Relaxed structures from a DFT study of an O vacancy near the interface of SiO2 on 4H-SiC(11-20)

They can include metastable forms and reference structures, such as a clean host or a free molecule. Learned potentials proposed many of the starting structures, and made any amorphous part.

A periodic cell (C80H4O56Si106, charge +2), relaxed in r2SCAN:
246
Lattice="10.6618 0 0 0 10.0772 0 0.455 0.5969 26.1351" pbc="T T T"
C 8.108 2.103 0.479
Si 2.851 0.159 0.613
C 2.843 2.075 0.562
Si 6.35 7.606 0.647
C 6.412 9.502 0.561
Si 8.084 0.223 0.663
Si 4.58 5.182 0.719
C 4.561 7.071 0.654
C 10.088 7.182 0.749
Si 1.038 2.626 0.761
Si 6.329 2.713 0.754
C 0.954 4.523 0.771
C 6.35 4.582 0.795
Si 9.932 5.293 0.777
C 1.142 9.501 0.789
Si 1.244 7.643 0.894
Si 9.035 2.711 2.128
Si 5.459 0.144 2.152
Si 0.154 0.172 2.244
C 5.477 2.028 2.243
Si 3.712 2.662 2.183
C 3.702 4.543 2.235
C 7.276 7.093 2.205
C 3.693 9.608 2.186
C 9.03 9.643 2.154
C 0.137 2.046 2.25
C 9.037 4.604 2.253
Si 1.931 5.144 2.295
Si 7.255 5.205 2.301
Si 3.746 7.706 2.257
Si 9.03 7.753 2.265
C 2.006 7.018 2.376
Si 8.141 0.188 3.74
C 2.81 2.052 3.73
C 8.15 2.075 3.699
C 6.377 9.605 3.701
Si 2.82 0.162 3.752
Si 1.03 2.672 3.799
Si 6.365 2.672 3.78
C 1.031 4.553 3.813
C 6.365 4.562 3.804
Si 4.593 5.188 3.788
Si 9.925 5.195 3.806
C 4.627 7.089 3.773
C 9.931 7.103 3.771
Si 1.053 7.711 3.833
Si 6.39 7.721 3.77
C 1.042 9.599 3.763
Si 0.149 0.162 5.318
Si 5.481 0.161 5.286
C 0.145 2.051 5.32
C 5.482 2.052 5.307
Si 3.702 2.676 5.296
Si 9.034 2.684 5.293
C 3.703 4.566 5.314
C 9.033 4.572 5.322
Si 1.929 5.194 5.346
Si 7.256 5.199 5.34
C 1.936 7.09 5.345
C 7.267 7.096 5.305
Si 3.715 7.717 5.317
Si 9.034 7.727 5.323
C 3.706 9.605 5.285
C 9.029 9.617 5.276
Si 2.816 0.162 6.843
Si 8.142 0.168 6.838
C 2.813 2.056 6.83
C 8.143 2.06 6.829
C 4.599 7.094 6.843
C 9.928 7.1 6.849
C 1.036 9.609 6.849
C 6.367 9.609 6.826
Si 1.035 2.68 6.869
Si 6.365 2.681 6.859
C 1.037 4.568 6.871
C 6.369 4.57 6.865
Si 4.594 5.199 6.862
Si 9.925 5.202 6.867
Si 1.043 7.721 6.877
Si 6.373 7.721 6.853
C 5.477 2.059 8.394
C 10.805 2.061 8.404
Si 3.698 2.681 8.382
Si 9.03 2.686 8.39
C 3.705 4.57 8.392
C 9.036 4.574 8.393
Si 1.93 5.202 8.412
Si 7.26 5.204 8.406
C 1.933 7.098 8.402
C 7.263 7.1 8.387
Si 3.709 7.72 8.387
Si 9.037 7.726 8.396
C 3.701 9.608 8.378
C 9.029 9.614 8.375
Si 5.477 10.242 8.385
Si 10.807 10.245 8.398
C 2.804 2.055 9.908
C 8.136 2.063 9.926
Si 6.361 2.685 9.947
C 1.042 4.574 9.948
C 6.374 4.574 9.944
Si 4.598 5.201 9.935
Si 9.929 5.207 9.933
C 4.604 7.095 9.91
C 9.934 7.102 9.928
Si 1.045 7.727 9.941
Si 6.379 7.725 9.931
C 1.028 9.619 9.936
C 6.361 9.615 9.927
Si 2.807 10.24 9.925
Si 8.138 10.245 9.924
Si 1.03 2.687 9.956
Si 3.685 2.679 11.443
Si 3.718 7.712 11.443
C 5.462 2.067 11.492
C 10.788 2.08 11.514
Si 9.018 2.691 11.47
C 3.709 4.561 11.466
C 9.046 4.579 11.467
Si 1.941 5.209 11.487
Si 7.27 5.207 11.483
C 1.941 7.103 11.469
C 7.291 7.105 11.467
Si 9.062 7.735 11.473
C 3.694 9.601 11.464
C 9.021 9.622 11.461
Si 5.458 10.251 11.473
Si 10.798 10.258 11.483
C 2.751 2.033 12.922
C 4.663 7.037 12.92
C 8.098 2.049 13.005
C 6.39 4.574 13.045
Si 4.608 5.16 13.01
Si 9.957 5.232 12.986
C 9.961 7.115 13.022
Si 1.083 7.745 13.02
Si 6.396 7.742 12.985
C 1.015 9.62 13.021
C 6.32 9.632 13.014
Si 2.783 10.232 13
Si 8.098 10.23 12.997
Si 1.034 2.726 13.064
Si 6.344 2.689 13.055
C 1.088 4.623 13.06
Si 3.577 2.592 14.448
Si 3.871 7.681 14.418
Si 8.988 2.733 14.452
C 9.044 4.615 14.504
Si 7.29 5.303 14.533
C 2.086 7.212 14.541
C 3.743 9.524 14.499
C 9.001 9.564 14.48
Si 10.71 10.224 14.519
C 5.369 2.044 14.59
C 10.736 2.042 14.585
C 3.728 4.501 14.582
Si 1.999 5.329 14.605
C 7.27 7.167 14.556
Si 9.033 7.71 14.551
Si 5.468 10.225 14.613
H 8.508 9.951 15.38
H 2.879 2.089 15.646
O 0.975 5.07 15.845
O 4.757 7.266 15.778
O 3.068 9.489 15.821
O 5.48 2.722 15.897
O 6.422 5.038 15.905
Si 10.03 5.323 15.932
O 9.708 6.934 15.887
Si 1.791 8.421 15.949
O 0.566 9.478 15.883
O 6.208 9.465 15.892
O 8.478 2.337 15.985
O 0.373 2.444 15.988
Si 4.97 4.307 15.979
Si 6.288 7.818 16.027
Si 9.725 2.815 16.933
O 9.624 4.428 17.244
O 1.676 7.621 17.346
O 4.255 4.656 17.387
O 6.868 7.531 17.583
O 9.762 2.062 18.338
Si 4.436 4.255 18.92
Si 1.766 7.815 18.925
O 8.641 8.96 18.942
Si 7.152 8.338 18.956
O 4.015 2.727 19.16
O 3.357 8.005 19.222
O 5.834 9.22 19.23
O 6.005 4.378 19.292
O 0.71 9 19.342
O 1.351 6.533 19.828
O 3.536 10.403 19.773
Si 9.305 2.156 19.869
O 3.595 5.188 19.921
Si 4.359 9.059 19.907
Si 9.916 9.3 19.932
O 7.732 2.49 19.997
Si 3.234 1.814 20.213
O 1.659 2.145 20.206
O 9.668 0.709 20.474
Si 6.835 3.716 20.5
O 7.3 7.646 20.631
O 10.073 3.237 20.779
Si 2.355 5.712 20.803
O 7.714 4.971 21.063
Si 0.911 3.036 21.329
O 9.714 8.44 21.321
O 4.618 8.614 21.44
O 1.567 4.499 21.491
O 5.905 3.295 21.73
Si 7.059 6.27 21.677
O 3.683 2.005 21.751
O 2.936 6.643 22.009
Si 8.302 8.351 22.043
O 5.532 6.247 22.12
Si 4.334 7.342 22.39
Si 4.988 2.319 22.618
O 0.998 2.288 22.776
O 8.033 6.949 22.794
O 5.801 0.967 22.924
O 7.838 9.575 22.929
Si 7.092 0.671 23.838
O 8.043 1.987 23.886
O 4.431 7.848 23.91
O 4.58 2.997 24.007
O 10.025 3.742 24.022
Si 0.857 3.127 24.153
O 2.224 4.014 24.325
O 7.602 4.56 24.398
Si 8.626 3.273 24.706
Si 3.643 3.686 25.112
O 6.459 10.401 25.307
Si 3.989 8.339 25.378
O 9.091 10.054 25.405
O 4.305 5.118 25.53
Si 7.782 5.782 25.493
O 7.463 7.405 25.452
O 0.954 10.049 25.542
O 3.88 9.979 25.46
O 0.756 2.463 25.63
H 6.022 2.86 25.721
O 9.4 5.662 25.652
O 2.479 7.75 25.67
Si 10.322 9.128 25.745
H 1.932 5.518 26.034

A periodic cell (C80H4O56Si106, charge +2), relaxed in r2SCAN:
246
Lattice="10.6618 0 0 0 10.0772 0 0.455 0.5969 26.1351" pbc="T T T"
C 8.063 2.122 0.506
Si 2.746 0.168 0.577
C 2.78 2.086 0.564
C 4.507 7.085 0.647
Si 6.298 7.626 0.64
C 6.371 9.527 0.593
Si 8.082 0.225 0.695
Si 0.976 2.636 0.73
Si 6.288 2.73 0.743
Si 4.526 5.197 0.694
C 9.983 7.213 0.666
C 1.008 9.511 0.67
C 0.886 4.531 0.751
C 6.29 4.602 0.793
Si 9.871 5.346 0.751
Si 1.104 7.662 0.819
Si 5.403 0.159 2.14
Si 8.979 2.73 2.112
Si 0.077 0.168 2.185
C 5.42 2.045 2.24
C 0.081 2.054 2.234
Si 3.654 2.674 2.159
C 3.64 4.56 2.222
C 8.984 4.62 2.247
C 7.227 7.111 2.2
Si 3.67 7.72 2.222
Si 9.002 7.77 2.185
C 3.619 9.623 2.165
C 8.97 9.658 2.208
Si 1.863 5.17 2.253
Si 7.204 5.226 2.28
C 1.925 7.046 2.324
Si 2.766 0.173 3.727
Si 8.09 0.197 3.741
C 2.76 2.064 3.726
C 8.098 2.089 3.706
C 9.877 7.117 3.747
Si 6.339 7.735 3.743
C 0.99 9.612 3.729
C 6.315 9.619 3.705
Si 0.978 2.682 3.766
Si 6.314 2.686 3.761
C 0.98 4.565 3.797
C 6.311 4.576 3.796
Si 4.536 5.205 3.758
Si 9.872 5.217 3.778
C 4.567 7.104 3.754
Si 0.998 7.722 3.792
Si 0.104 0.172 5.288
Si 5.433 0.17 5.272
C 0.1 2.061 5.31
C 5.434 2.062 5.305
Si 3.655 2.688 5.274
Si 8.987 2.697 5.271
C 3.657 4.576 5.306
C 8.988 4.583 5.316
Si 1.882 5.207 5.315
Si 7.21 5.213 5.313
C 1.889 7.102 5.324
C 7.221 7.107 5.291
Si 3.669 7.727 5.292
Si 8.993 7.735 5.292
C 3.658 9.616 5.277
C 8.984 9.625 5.281
Si 2.777 0.17 6.827
Si 8.106 0.175 6.83
C 2.773 2.064 6.827
C 8.104 2.067 6.829
Si 0.996 2.691 6.845
Si 6.327 2.691 6.838
Si 4.554 5.21 6.838
Si 9.887 5.214 6.842
C 4.561 7.104 6.831
C 9.889 7.109 6.834
Si 6.337 7.73 6.832
C 0.998 9.618 6.833
C 6.33 9.617 6.821
C 1 4.577 6.86
C 6.33 4.578 6.857
Si 1.006 7.729 6.852
C 5.442 2.063 8.389
C 10.772 2.067 8.399
Si 3.664 2.69 8.363
Si 8.999 2.695 8.37
C 3.674 4.577 8.386
C 9.005 4.58 8.386
Si 1.899 5.212 8.39
Si 7.23 5.214 8.381
C 1.902 7.106 8.389
C 7.233 7.106 8.373
Si 3.679 7.727 8.371
Si 9.01 7.731 8.377
C 3.67 9.615 8.371
C 9 9.62 8.371
Si 5.445 10.246 8.372
Si 10.776 10.251 8.382
C 2.776 2.06 9.903
C 8.11 2.066 9.923
Si 1.002 2.696 9.939
Si 6.337 2.694 9.921
C 1.02 4.58 9.941
C 6.35 4.578 9.933
Si 4.574 5.21 9.918
Si 9.907 5.215 9.914
C 4.581 7.101 9.903
C 9.912 7.107 9.914
Si 1.024 7.732 9.929
Si 6.358 7.728 9.914
C 1.005 9.624 9.927
C 6.339 9.618 9.917
Si 2.783 10.244 9.916
Si 8.116 10.248 9.916
Si 3.66 2.688 11.425
C 7.277 7.106 11.448
Si 3.702 7.715 11.439
C 5.436 2.064 11.482
C 10.769 2.083 11.518
Si 8.997 2.699 11.455
C 3.693 4.567 11.467
C 9.032 4.582 11.458
Si 1.925 5.217 11.476
Si 7.256 5.212 11.458
C 1.927 7.109 11.465
Si 9.051 7.736 11.46
C 3.676 9.606 11.462
C 9.006 9.625 11.454
Si 5.441 10.247 11.46
Si 10.782 10.26 11.477
C 2.74 2.038 12.925
C 4.651 7.045 12.923
C 8.077 2.043 13.007
Si 6.331 2.697 13.006
C 6.378 4.569 13.026
Si 4.601 5.166 13.01
Si 9.955 5.238 12.976
C 9.96 7.12 13.008
Si 1.083 7.749 13.024
Si 6.395 7.734 12.972
C 1.004 9.625 13.016
C 6.312 9.627 12.996
Si 2.772 10.235 12.998
Si 8.094 10.224 12.995
Si 1.012 2.737 13.065
C 1.088 4.63 13.058
Si 3.547 2.618 14.445
Si 3.89 7.672 14.448
Si 8.974 2.74 14.455
C 9.049 4.615 14.485
Si 7.306 5.301 14.505
C 7.273 7.161 14.525
Si 9.037 7.701 14.543
C 3.724 9.541 14.517
C 8.995 9.56 14.477
Si 10.708 10.221 14.524
C 5.358 2.025 14.619
C 10.722 2.039 14.599
C 3.736 4.504 14.608
Si 1.998 5.338 14.616
C 2.094 7.227 14.562
Si 5.497 10.199 14.604
H 8.511 9.942 15.384
H 2.88 2.086 15.651
O 0.974 5.058 15.842
O 4.797 7.27 15.782
O 3.077 9.504 15.818
O 5.52 2.687 15.856
O 6.461 4.982 15.866
Si 10.025 5.311 15.938
O 9.725 6.924 15.859
O 0.575 9.486 15.879
O 6.232 9.462 15.866
O 8.445 2.338 15.965
O 0.329 2.431 15.996
Si 4.999 4.304 16.012
Si 6.347 7.816 16.041
Si 1.791 8.427 16.009
Si 9.67 2.793 16.968
O 9.602 4.415 17.229
O 1.677 7.651 17.4
O 4.407 4.599 17.456
O 7.046 7.508 17.478
O 9.646 2.03 18.349
Si 4.639 4.266 19.025
Si 1.818 7.8 19.012
Si 7.279 8.102 19.009
O 8.742 8.805 19.147
O 3.409 8.03 19.203
O 5.97 9.045 19.189
O 4.058 2.805 19.285
O 6.209 4.306 19.379
O 0.743 8.917 19.492
O 3.814 10.423 19.63
Si 9.352 2.109 19.942
O 3.856 5.326 19.923
O 1.502 6.46 19.869
Si 4.504 9.011 19.872
Si 3.35 1.729 20.233
O 1.756 1.964 20.213
O 7.81 2.436 20.238
O 7.277 7.054 20.233
Si 9.96 9.208 20.176
O 9.766 0.684 20.529
O 10.24 3.241 20.67
Si 6.934 3.702 20.705
Si 2.565 5.678 20.822
Si 1.047 2.965 21.27
O 1.846 4.361 21.394
O 7.816 4.848 21.409
O 4.674 8.617 21.425
O 9.945 8.512 21.646
Si 7.315 6.353 21.695
O 3.725 1.799 21.799
O 5.82 3.275 21.775
O 3.13 6.563 22.059
O 5.805 6.392 22.295
Si 4.506 7.352 22.413
Si 5.004 2.222 22.665
O 1.001 2.289 22.756
O 8.316 6.983 22.82
O 5.891 0.923 22.973
Si 9.111 8.395 23.038
O 7.966 9.542 23.171
Si 7.17 0.658 23.916
O 8.058 2.019 23.917
O 4.441 7.911 23.922
O 4.52 2.899 24.04
O 10.013 3.771 24.019
Si 0.829 3.122 24.125
O 2.187 4.02 24.322
O 7.544 4.55 24.415
Si 8.616 3.307 24.715
Si 3.602 3.672 25.096
Si 10.191 8.936 25.242
O 7.412 7.42 25.45
Si 3.932 8.358 25.362
O 0.896 9.928 25.45
O 6.436 10.489 25.378
O 4.271 5.103 25.516
Si 7.719 5.79 25.473
O 3.833 9.996 25.458
O 9.106 10.133 25.51
O 0.723 2.442 25.604
H 5.974 2.876 25.721
O 9.329 5.634 25.652
O 2.437 7.741 25.658
H 1.865 5.525 26.014

A periodic cell (C80H4O56Si106), relaxed in r2SCAN:
246
Lattice="10.6618 0 0 0 10.0772 0 0.455 0.5969 26.1351" pbc="T T T"
C 8.073 2.117 0.508
Si 2.75 0.154 0.588
C 2.788 2.077 0.568
C 4.518 7.079 0.649
Si 6.307 7.625 0.647
C 6.382 9.522 0.604
Si 8.084 0.214 0.7
Si 0.985 2.631 0.743
Si 4.537 5.19 0.706
C 9.993 7.209 0.665
C 1.02 9.503 0.679
Si 6.298 2.724 0.753
C 0.896 4.526 0.753
C 6.302 4.596 0.799
Si 9.883 5.343 0.76
Si 1.116 7.665 0.82
Si 5.408 0.15 2.145
Si 8.99 2.727 2.12
Si 0.087 0.164 2.181
C 5.429 2.038 2.243
C 0.089 2.05 2.237
Si 3.663 2.668 2.169
C 3.649 4.553 2.223
C 8.994 4.617 2.248
C 7.234 7.107 2.202
Si 3.674 7.714 2.229
Si 9.01 7.767 2.187
C 3.627 9.618 2.169
C 8.978 9.654 2.207
Si 1.874 5.165 2.262
Si 7.216 5.223 2.29
C 1.931 7.04 2.323
Si 2.767 0.167 3.729
Si 8.096 0.192 3.74
C 2.765 2.059 3.726
C 8.105 2.086 3.705
C 9.882 7.115 3.748
Si 6.345 7.732 3.746
C 0.994 9.608 3.731
C 6.322 9.616 3.708
Si 0.984 2.678 3.774
Si 6.322 2.681 3.768
C 0.987 4.561 3.797
C 6.319 4.572 3.797
Si 4.545 5.2 3.766
Si 9.881 5.213 3.784
C 4.573 7.1 3.755
Si 1.002 7.719 3.791
Si 0.107 0.167 5.286
Si 5.437 0.167 5.273
C 0.105 2.059 5.31
C 5.439 2.06 5.304
Si 3.659 2.683 5.28
Si 8.992 2.693 5.277
C 3.662 4.574 5.305
C 8.994 4.581 5.314
Si 1.886 5.203 5.32
Si 7.216 5.208 5.321
C 1.892 7.099 5.322
C 7.224 7.105 5.292
Si 3.671 7.724 5.294
Si 8.997 7.733 5.292
C 3.66 9.614 5.276
C 8.986 9.624 5.282
Si 2.777 0.168 6.826
Si 8.107 0.172 6.829
C 2.776 2.063 6.826
C 8.107 2.067 6.827
Si 6.329 2.687 6.845
Si 4.557 5.206 6.843
Si 9.888 5.21 6.847
C 4.561 7.102 6.83
C 9.89 7.107 6.834
Si 6.337 7.728 6.832
C 0.998 9.616 6.833
C 6.329 9.617 6.821
Si 0.997 2.686 6.851
C 1.002 4.575 6.859
C 6.333 4.577 6.856
Si 1.006 7.727 6.852
C 5.444 2.064 8.388
C 10.774 2.067 8.399
Si 3.665 2.686 8.37
Si 8.997 2.691 8.377
C 3.674 4.575 8.385
C 9.005 4.58 8.383
Si 1.898 5.207 8.395
Si 7.229 5.209 8.388
C 1.9 7.105 8.388
C 7.232 7.105 8.372
Si 3.678 7.725 8.37
Si 9.008 7.73 8.376
C 3.667 9.614 8.37
C 8.997 9.619 8.37
Si 5.445 10.246 8.371
Si 10.775 10.249 8.381
C 2.777 2.06 9.904
C 8.109 2.067 9.92
Si 1.002 2.691 9.947
Si 6.332 2.688 9.935
C 1.018 4.579 9.94
C 6.348 4.578 9.931
Si 4.571 5.205 9.924
Si 9.903 5.21 9.917
C 4.577 7.1 9.9
C 9.908 7.106 9.913
Si 1.02 7.731 9.928
Si 6.353 7.729 9.913
C 1.001 9.623 9.926
C 6.333 9.619 9.915
Si 2.78 10.243 9.916
Si 8.112 10.248 9.914
Si 3.66 2.682 11.438
C 7.27 7.108 11.445
Si 3.697 7.715 11.437
C 5.437 2.069 11.483
C 10.767 2.083 11.514
Si 8.995 2.693 11.461
C 3.689 4.565 11.466
C 9.027 4.582 11.455
Si 1.921 5.212 11.479
Si 7.248 5.21 11.464
C 1.921 7.106 11.463
Si 9.043 7.737 11.458
C 3.67 9.605 11.458
C 8.999 9.624 11.452
Si 5.435 10.253 11.459
Si 10.776 10.259 11.476
C 2.732 2.038 12.924
C 4.643 7.04 12.916
C 8.079 2.05 12.994
Si 6.326 2.691 13.041
C 6.374 4.575 13.024
Si 4.592 5.163 13.013
Si 9.947 5.233 12.972
C 9.951 7.116 13.004
Si 1.073 7.746 13.022
Si 6.38 7.742 12.966
C 0.996 9.622 13.015
C 6.3 9.633 12.995
Si 2.763 10.234 12.999
Si 8.08 10.229 12.989
Si 1.014 2.728 13.07
C 1.078 4.625 13.056
Si 8.967 2.733 14.444
Si 3.867 7.683 14.43
Si 3.565 2.597 14.45
C 9.036 4.613 14.481
Si 7.289 5.307 14.5
C 7.264 7.168 14.516
Si 9.024 7.704 14.532
C 3.722 9.525 14.497
C 8.987 9.56 14.47
Si 10.695 10.22 14.519
C 5.354 2.043 14.572
C 10.712 2.038 14.595
C 3.725 4.502 14.606
Si 1.99 5.329 14.613
C 2.077 7.211 14.556
Si 5.45 10.225 14.594
H 8.494 9.938 15.374
H 2.865 2.083 15.643
O 0.959 5.049 15.84
O 4.783 7.277 15.769
O 3.06 9.486 15.825
O 5.474 2.696 15.886
O 6.447 5.01 15.868
Si 10.012 5.309 15.923
O 9.708 6.922 15.856
O 0.557 9.472 15.874
O 6.211 9.48 15.853
O 8.431 2.341 15.961
O 0.319 2.426 16.009
Si 5 4.289 16.002
Si 6.326 7.835 16.013
Si 1.783 8.417 15.987
Si 9.658 2.797 16.952
O 9.588 4.419 17.226
O 1.662 7.647 17.394
O 4.412 4.626 17.455
O 7.026 7.537 17.467
O 9.626 2.046 18.348
Si 4.645 4.276 19.007
Si 1.814 7.803 18.993
Si 7.271 8.115 18.991
O 8.736 8.818 19.149
O 3.407 8.033 19.199
O 5.968 9.064 19.204
O 4.076 2.81 19.288
O 6.213 4.313 19.384
O 0.742 8.919 19.491
O 3.795 10.426 19.626
Si 9.35 2.119 19.936
O 3.86 5.321 19.93
O 1.505 6.466 19.865
Si 4.495 9.019 19.867
Si 3.359 1.741 20.231
O 1.766 1.985 20.216
O 7.273 7.061 20.214
Si 9.959 9.216 20.172
O 7.811 2.442 20.26
O 9.773 0.695 20.522
O 10.241 3.247 20.673
Si 6.933 3.713 20.71
Si 2.568 5.686 20.817
Si 1.047 2.976 21.275
O 1.839 4.377 21.399
O 7.816 4.863 21.405
O 4.657 8.631 21.424
O 9.952 8.525 21.645
Si 7.317 6.371 21.682
O 3.741 1.798 21.796
O 5.821 3.29 21.784
O 3.131 6.57 22.057
O 5.806 6.41 22.28
Si 4.505 7.364 22.414
Si 5.014 2.225 22.671
O 1.009 2.295 22.756
O 8.32 6.999 22.801
O 5.909 0.932 22.971
Si 9.121 8.406 23.044
O 7.973 9.551 23.162
Si 7.184 0.662 23.929
O 8.069 2.026 23.916
O 4.444 7.915 23.922
O 4.522 2.894 24.043
O 10.024 3.768 24.023
Si 0.839 3.121 24.136
O 2.201 4.015 24.322
O 7.559 4.553 24.417
Si 8.627 3.306 24.733
Si 3.611 3.664 25.112
Si 10.204 8.945 25.251
Si 3.943 8.353 25.373
O 0.906 9.915 25.432
O 6.44 10.486 25.377
O 4.285 5.096 25.519
Si 7.73 5.786 25.488
O 7.42 7.414 25.451
O 3.844 9.99 25.462
O 9.104 10.131 25.504
O 0.735 2.439 25.608
H 5.984 2.881 25.726
O 9.342 5.629 25.655
O 2.45 7.731 25.658
H 1.879 5.521 26.019

A periodic cell (C80H4O56Si106, charge +1, net moment 1 μB), relaxed in r2SCAN:
246
Lattice="10.6618 0 0 0 10.0772 0 0.455 0.5969 26.1351" pbc="T T T"
C 8.07 2.119 0.507
Si 2.748 0.158 0.584
C 2.786 2.079 0.567
C 4.514 7.081 0.649
Si 6.303 7.627 0.644
C 6.378 9.524 0.602
Si 8.082 0.217 0.697
Si 0.983 2.633 0.739
Si 6.295 2.726 0.749
Si 4.534 5.193 0.702
C 9.989 7.211 0.665
C 1.016 9.505 0.677
C 0.893 4.528 0.753
C 6.298 4.598 0.797
Si 9.879 5.345 0.756
Si 1.112 7.666 0.818
Si 5.405 0.152 2.141
Si 8.987 2.728 2.115
Si 0.083 0.166 2.179
C 5.426 2.041 2.242
C 0.086 2.052 2.237
Si 3.661 2.67 2.164
C 3.646 4.556 2.223
C 8.991 4.619 2.248
C 7.231 7.108 2.202
Si 3.671 7.716 2.226
Si 9.007 7.769 2.184
C 3.624 9.62 2.169
C 8.975 9.656 2.207
Si 1.871 5.167 2.258
Si 7.213 5.225 2.286
C 1.928 7.042 2.323
Si 2.765 0.169 3.726
Si 8.093 0.194 3.738
C 2.763 2.061 3.726
C 8.102 2.088 3.706
C 9.879 7.116 3.748
Si 6.342 7.734 3.743
C 0.991 9.611 3.731
C 6.319 9.617 3.708
Si 0.981 2.68 3.769
Si 6.319 2.683 3.764
C 0.984 4.563 3.797
C 6.315 4.574 3.797
Si 4.542 5.202 3.761
Si 9.877 5.215 3.78
C 4.57 7.102 3.756
Si 1 7.721 3.788
Si 0.105 0.17 5.283
Si 5.435 0.168 5.269
C 0.102 2.061 5.311
C 5.436 2.062 5.305
Si 3.657 2.685 5.275
Si 8.99 2.695 5.273
C 3.659 4.575 5.305
C 8.991 4.582 5.316
Si 1.884 5.205 5.316
Si 7.214 5.211 5.315
C 1.89 7.101 5.323
C 7.222 7.107 5.293
Si 3.668 7.726 5.29
Si 8.994 7.735 5.289
C 3.658 9.615 5.277
C 8.984 9.626 5.283
Si 2.776 0.17 6.823
Si 8.105 0.174 6.826
C 2.773 2.064 6.826
C 8.104 2.068 6.829
Si 0.996 2.689 6.845
Si 6.327 2.689 6.839
Si 4.554 5.209 6.838
Si 9.887 5.213 6.842
C 4.559 7.104 6.832
C 9.889 7.109 6.835
Si 1.005 7.73 6.849
Si 6.335 7.73 6.829
C 0.997 9.618 6.834
C 6.328 9.618 6.822
C 1 4.577 6.86
C 6.33 4.578 6.857
C 5.441 2.065 8.389
C 10.771 2.068 8.4
Si 3.662 2.689 8.363
Si 8.997 2.694 8.37
C 3.672 4.577 8.386
C 9.003 4.581 8.386
Si 1.896 5.211 8.39
Si 7.228 5.213 8.381
C 1.899 7.107 8.389
C 7.231 7.107 8.373
Si 3.676 7.727 8.368
Si 9.007 7.732 8.373
C 3.667 9.616 8.371
C 8.997 9.621 8.372
Si 5.443 10.246 8.368
Si 10.774 10.251 8.378
C 2.773 2.062 9.903
C 8.107 2.068 9.923
Si 0.998 2.695 9.94
Si 6.333 2.692 9.922
C 1.016 4.581 9.942
C 6.347 4.579 9.933
Si 4.57 5.209 9.918
Si 9.903 5.214 9.913
C 4.577 7.102 9.903
C 9.909 7.108 9.915
Si 1.02 7.733 9.926
Si 6.354 7.729 9.91
C 1.001 9.625 9.928
C 6.335 9.619 9.918
Si 2.779 10.245 9.912
Si 8.113 10.248 9.912
Si 3.655 2.688 11.425
C 7.272 7.107 11.448
Si 3.697 7.717 11.435
C 5.431 2.066 11.481
C 10.764 2.084 11.518
Si 8.992 2.698 11.455
C 3.689 4.568 11.466
C 9.027 4.582 11.458
Si 1.92 5.217 11.475
Si 7.251 5.212 11.456
C 1.923 7.11 11.465
Si 9.046 7.738 11.457
C 3.671 9.608 11.461
C 9.001 9.626 11.454
Si 5.436 10.248 11.456
Si 10.777 10.261 11.474
C 2.735 2.041 12.922
C 4.646 7.046 12.922
C 8.07 2.046 13.006
Si 6.325 2.697 13.005
C 6.372 4.57 13.026
Si 4.594 5.168 13.006
Si 9.949 5.237 12.974
C 9.955 7.12 13.007
Si 6.388 7.736 12.968
Si 1.076 7.751 13.021
C 0.999 9.627 13.017
C 6.306 9.629 12.995
Si 2.766 10.238 12.995
Si 8.088 10.225 12.992
Si 1.007 2.736 13.067
C 1.082 4.631 13.058
Si 3.541 2.62 14.441
Si 3.882 7.678 14.442
Si 8.969 2.738 14.452
C 9.042 4.614 14.484
Si 7.299 5.302 14.502
C 7.267 7.161 14.524
Si 9.03 7.702 14.538
C 3.721 9.542 14.512
C 8.991 9.56 14.475
Si 10.7 10.223 14.521
C 5.353 2.029 14.613
C 10.715 2.041 14.595
C 3.729 4.506 14.607
Si 1.989 5.34 14.613
C 2.088 7.227 14.56
Si 5.487 10.202 14.599
H 8.503 9.94 15.381
H 2.876 2.09 15.649
O 0.966 5.061 15.842
O 4.791 7.272 15.78
O 3.069 9.503 15.819
O 5.507 2.687 15.858
O 6.454 4.982 15.866
Si 10.017 5.312 15.933
O 9.716 6.925 15.859
O 0.568 9.485 15.878
O 6.224 9.466 15.863
O 8.437 2.341 15.966
O 0.323 2.434 16.001
Si 4.992 4.306 16.006
Si 6.34 7.82 16.033
Si 1.786 8.427 16.001
Si 9.665 2.795 16.963
O 9.595 4.418 17.229
O 1.672 7.653 17.398
O 4.406 4.598 17.455
O 7.038 7.515 17.476
O 9.637 2.037 18.349
Si 4.641 4.265 19.022
Si 1.818 7.803 19.006
Si 7.277 8.104 19.006
O 8.742 8.806 19.149
O 3.411 8.033 19.198
O 5.971 9.052 19.193
O 4.059 2.806 19.289
O 6.211 4.302 19.377
O 0.743 8.918 19.491
O 3.81 10.423 19.63
Si 9.353 2.113 19.942
O 3.86 5.327 19.921
O 1.506 6.462 19.866
Si 4.503 9.013 19.872
Si 3.354 1.73 20.239
O 1.76 1.965 20.219
O 7.812 2.438 20.248
O 7.272 7.053 20.226
Si 9.96 9.208 20.179
O 9.769 0.686 20.524
O 10.244 3.242 20.671
Si 6.934 3.705 20.709
Si 2.569 5.68 20.82
Si 1.049 2.966 21.276
O 1.849 4.364 21.39
O 7.817 4.854 21.405
O 4.67 8.618 21.424
O 9.952 8.516 21.648
Si 7.318 6.359 21.694
O 3.735 1.796 21.802
O 5.817 3.281 21.775
O 3.133 6.564 22.057
O 5.806 6.396 22.29
Si 4.508 7.355 22.418
Si 5.012 2.221 22.673
O 1.006 2.291 22.758
O 8.321 6.99 22.81
O 5.906 0.928 22.97
Si 9.12 8.4 23.047
O 7.972 9.546 23.162
Si 7.182 0.659 23.925
O 8.066 2.023 23.915
O 4.443 7.913 23.922
O 4.524 2.898 24.043
O 10.02 3.768 24.021
Si 0.835 3.12 24.134
O 2.198 4.015 24.321
O 7.554 4.552 24.416
Si 8.624 3.306 24.727
Si 3.609 3.666 25.107
Si 10.201 8.944 25.248
Si 3.939 8.354 25.37
O 0.903 9.918 25.436
O 6.438 10.486 25.376
O 4.28 5.099 25.518
Si 7.727 5.787 25.483
O 7.417 7.416 25.451
O 3.841 9.992 25.461
O 9.102 10.132 25.504
O 0.731 2.44 25.608
H 5.98 2.878 25.726
O 9.338 5.63 25.654
O 2.446 7.733 25.659
H 1.875 5.523 26.017
